Relaxed surfaces of YRh2Ge2 (I4/mmm)

Miller indices refer to the conventional cell with roughly a = 4.1 Å, c = 10.2 Å. A slab's termination, or an adsorbate's site, needn't be the most stable one. Unless it was free, the lattice is the bulk crystal's, which may come from another functional.

A (001) slab (4 Ge, 4 Rh and 2 Y atoms), relaxed in RPBE with the first 6 atoms held:
10
Lattice="4.1656 0 0 0 4.1656 0 0 0 24.4744" pbc="T T F"
Y 0 0 6.862
Ge 2.083 2.083 7.503
Rh 2.083 0 9.013
Rh 0 2.083 9.013
Ge 0 0 10.349
Y 2.083 2.083 11.626
Ge 0 0 12.942
Rh 2.083 0 14.213
Rh 0 2.083 14.213
Ge 2.083 2.083 15.53

A (001) slab (4 Ge, 4 Rh and 2 Y atoms), relaxed in RPBE with the first 6 atoms held:
10
Lattice="4.1656 0 0 0 4.1656 0 0 0 24.4744" pbc="T T F"
Ge 2.083 2.083 6.476
Rh 2.083 0 7.794
Rh 0 2.083 7.794
Ge 0 0 9.071
Y 2.083 2.083 10.349
Ge 0 0 11.626
Rh 2.083 0 13.011
Rh 0 2.083 13.011
Ge 2.083 2.083 14.509
Y 0 0 15.143

A (001) slab with H added as an adsorbate (8 Ge, 1 H, 8 Rh and 4 Y atoms), relaxed in RPBE with the first 12 atoms held:
21
Lattice="4.1656 4.1656 0 -4.1656 4.1656 0 0 0 24.4744" pbc="T T F"
Ge -2.083 2.083 6.476
Ge 2.083 2.083 6.476
Rh 0 2.083 7.794
Rh -2.083 4.166 7.794
Rh 2.083 4.166 7.794
Rh 0 6.248 7.794
Ge 0 0 9.071
Ge 0 4.166 9.071
Y -2.083 2.083 10.349
Y 2.083 2.083 10.349
Ge 0 0 11.626
Ge 0 4.166 11.626
Rh 0 6.248 12.925
Rh 0 2.083 13.011
Rh -2.083 4.166 12.986
Rh 2.083 4.166 12.986
Ge -1.971 6.248 14.438
Ge 1.971 6.248 14.438
Y 0 0.239 15.259
Y 0 3.927 15.259
H 0 2.083 16.534

A (001) slab with H added as an adsorbate (8 Ge, 1 H, 8 Rh and 4 Y atoms), relaxed in RPBE with the first 12 atoms held:
21
Lattice="4.1656 4.1656 0 -4.1656 4.1656 0 0 0 24.4744" pbc="T T F"
Y 0 0 6.862
Y 0 4.166 6.862
Ge -2.083 2.083 7.503
Ge 2.083 2.083 7.503
Rh 0 2.083 9.013
Rh -2.083 4.166 9.013
Rh 2.083 4.166 9.013
Rh 0 6.248 9.013
Ge 0 0 10.349
Ge 0 4.166 10.349
Y -2.083 2.083 11.626
Y 2.083 2.083 11.626
Ge 0 0 12.967
Ge 0 4.166 12.967
Rh -0.015 2.083 14.246
Rh -2.083 4.151 14.246
Rh 2.083 4.181 14.246
Rh 0.015 6.248 14.246
Ge -2.083 2.083 15.598
Ge 2.083 2.083 15.566
H 2.083 2.083 17.128

A (001) slab with CO added as an adsorbate (1 C, 8 Ge, 1 O, 8 Rh and 4 Y atoms), relaxed in RPBE with the first 12 atoms held:
22
Lattice="4.1656 4.1656 0 -4.1656 4.1656 0 0 0 24.4744" pbc="T T F"
Ge -2.083 2.083 6.476
Ge 2.083 2.083 6.476
Rh 0 2.083 7.794
Rh -2.083 4.166 7.794
Rh 2.083 4.166 7.794
Rh 0 6.248 7.794
Ge 0 0 9.071
Ge 0 4.166 9.071
Y -2.083 2.083 10.349
Y 2.083 2.083 10.349
Ge 0 0 11.626
Ge 0 4.166 11.626
Rh 0 2.085 12.908
Rh -2.085 4.162 12.992
Rh 2.085 4.163 12.993
Rh 0 6.245 12.953
Ge -2.046 6.248 14.428
Ge 2.046 6.248 14.429
Y 0.001 4.029 15.243
Y 0.001 0.192 15.263
C 0.007 1.974 16.84
O 0.009 3.004 17.489

A (001) slab with CO added as an adsorbate (1 C, 8 Ge, 1 O, 8 Rh and 4 Y atoms), relaxed in RPBE with the first 12 atoms held:
22
Lattice="4.1656 4.1656 0 -4.1656 4.1656 0 0 0 24.4744" pbc="T T F"
Ge -2.083 2.083 6.476
Ge 2.083 2.083 6.476
Rh 0 2.083 7.794
Rh -2.083 4.166 7.794
Rh 2.083 4.166 7.794
Rh 0 6.248 7.794
Ge 0 0 9.071
Ge 0 4.166 9.071
Y -2.083 2.083 10.349
Y 2.083 2.083 10.349
Ge 0 0 11.626
Ge 0 4.166 11.626
Rh 0 2.084 13.002
Rh -2.081 4.166 13.002
Rh 2.084 4.167 13
Rh 0.001 6.249 13
Ge -2.08 2.085 14.478
Ge 2.077 2.077 14.475
Y 0.009 4.175 15.139
Y 4.139 4.139 15.224
C 3.772 3.772 17.678
O 3.588 3.588 18.805
